Relaxed structures: P63/mmc Tb(10-10) on Cmce Ga(001)

4 cells of Tb(10-10) on 5 of Ga(001), with [1-210] along [010]; the film is strained by +4.0% and −0.9% in the plane and −1.1% along its normal. The learned potential PET-MAD placed the film on the substrate, for up to three pairs of terminations. DFT then relaxed up to 6 Å on each side of the interface, with the rest of the substrate held and the rest of the film rigid, and the same atoms of each slab alone.

The interface (Ga60Tb32), relaxed in r2SCAN+rVV10:
92
Lattice="-6.5138 3.8449 0 -8.9306 -7.6897 0 0 0 38.4" pbc="T T F"
Ga -9.021 -5.812 7.396
Ga -13.314 -3.145 7.371
Ga -8.922 -3.145 7.371
Ga -4.531 -3.145 7.371
Ga -11.143 -1.967 7.396
Ga -6.751 -1.967 7.396
Ga -2.36 -1.967 7.396
Ga -6.653 0.7 7.371
Ga -2.261 0.7 7.371
Ga -4.482 1.877 7.396
Ga -14.473 -4.32 9.392
Ga -10.081 -4.32 9.392
Ga -5.689 -4.32 9.392
Ga -7.811 -0.475 9.392
Ga -3.42 -0.475 9.392
Ga -10.053 -6.962 9.928
Ga -12.176 -3.117 9.928
Ga -7.784 -3.117 9.928
Ga -9.906 0.728 9.928
Ga -5.514 0.728 9.928
Ga -8.813 -5.168 11.572
Ga -10.935 -1.323 11.572
Ga -6.544 -1.323 11.572
Ga -2.152 -1.323 11.572
Ga -4.274 2.522 11.572
Ga -13.294 -2.522 12.29
Ga -8.902 -2.522 12.29
Ga -4.511 -2.522 12.29
Ga -6.633 1.323 12.29
Ga -2.241 1.323 12.29
Ga -10.037 -4.444 13.777
Ga -5.646 -4.444 13.777
Ga -7.768 -0.6 13.777
Ga -3.376 -0.6 13.777
Ga -5.498 3.245 13.777
Ga -9.919 -7.044 14.547
Ga -12.091 -3.289 14.546
Ga -9.798 0.595 14.519
Ga -7.67 -3.212 14.572
Ga -5.422 0.596 14.574
Ga -10.969 -1.338 15.935
Ga -2.154 -1.305 15.941
Ga -8.859 -5.072 16.092
Ga -6.593 -1.276 16.141
Ga -4.369 2.53 16.087
Ga -11.187 -6.286 16.747
Ga -13.384 -2.575 16.735
Ga -4.527 -2.542 16.738
Ga -8.98 -2.472 16.84
Ga -6.695 1.366 16.857
Ga -5.512 -4.556 18.152
Ga -3.244 -0.746 18.159
Ga -9.954 -4.575 18.535
Ga -7.995 -0.524 18.496
Ga -5.391 3.148 18.544
Ga -7.546 -3.143 18.917
Ga -5.493 0.296 18.91
Ga -12.172 -3.212 19.035
Ga -1.151 0.59 19.05
Ga -3.796 -3.004 19.477
Tb -9.845 -2.169 20.397
Tb -7.447 1.866 20.378
Tb -6.262 -4.636 20.951
Tb -3.547 -0.06 20.957
Tb -6.684 -1.306 21.509
Tb -9.582 -5.706 21.586
Tb -13.147 -4.32 21.584
Tb -9.95 0.63 22.302
Tb -8.18 -3.514 23.818
Tb -11.432 -1.923 23.798
Tb -1.899 -0.683 23.792
Tb -5.457 1.077 23.817
Tb -11.286 -5.134 24.682
Tb -14.474 -3.106 24.688
Tb -5.162 -2.2 24.814
Tb -8.321 -0.322 24.874
Tb -6.548 -4.622 26.917
Tb -9.805 -2.699 26.917
Tb -3.711 0.185 26.917
Tb -6.968 2.107 26.917
Tb -9.599 -6.061 27.916
Tb -12.856 -4.139 27.916
Tb -6.762 -1.255 27.916
Tb -10.019 0.667 27.916
Tb -8.179 -3.655 29.91
Tb -11.436 -1.732 29.91
Tb -2.086 -0.771 29.91
Tb -5.343 1.151 29.91
Tb -11.223 -5.093 30.922
Tb -14.48 -3.17 30.922
Tb -5.129 -2.209 30.922
Tb -8.386 -0.287 30.922

The strained slab of P63/mmc Tb(10-10) alone (Tb32), relaxed in r2SCAN+rVV10:
32
Lattice="-6.5138 3.8449 0 -8.9306 -7.6897 0 0 0 24" pbc="T T F"
Tb -6.599 -4.56 6.913
Tb -9.856 -2.638 6.913
Tb -3.769 0.234 6.913
Tb -7.025 2.157 6.913
Tb -9.649 -6.007 7.946
Tb -12.907 -4.086 7.945
Tb -6.812 -1.202 7.952
Tb -10.069 0.72 7.953
Tb -8.231 -3.606 9.908
Tb -11.49 -1.685 9.907
Tb -2.137 -0.72 9.906
Tb -5.393 1.201 9.908
Tb -11.279 -5.047 10.902
Tb -14.536 -3.125 10.902
Tb -5.184 -2.164 10.904
Tb -8.442 -0.24 10.904
Tb -6.603 -4.568 13.099
Tb -9.86 -2.645 13.099
Tb -3.766 0.238 13.099
Tb -7.023 2.161 13.099
Tb -9.653 -6.007 14.099
Tb -12.91 -4.085 14.099
Tb -6.816 -1.201 14.099
Tb -10.073 0.721 14.099
Tb -8.234 -3.601 16.092
Tb -11.491 -1.679 16.092
Tb -2.14 -0.717 16.092
Tb -5.397 1.205 16.092
Tb -11.277 -5.039 17.105
Tb -14.534 -3.116 17.105
Tb -5.184 -2.155 17.105
Tb -8.441 -0.233 17.105
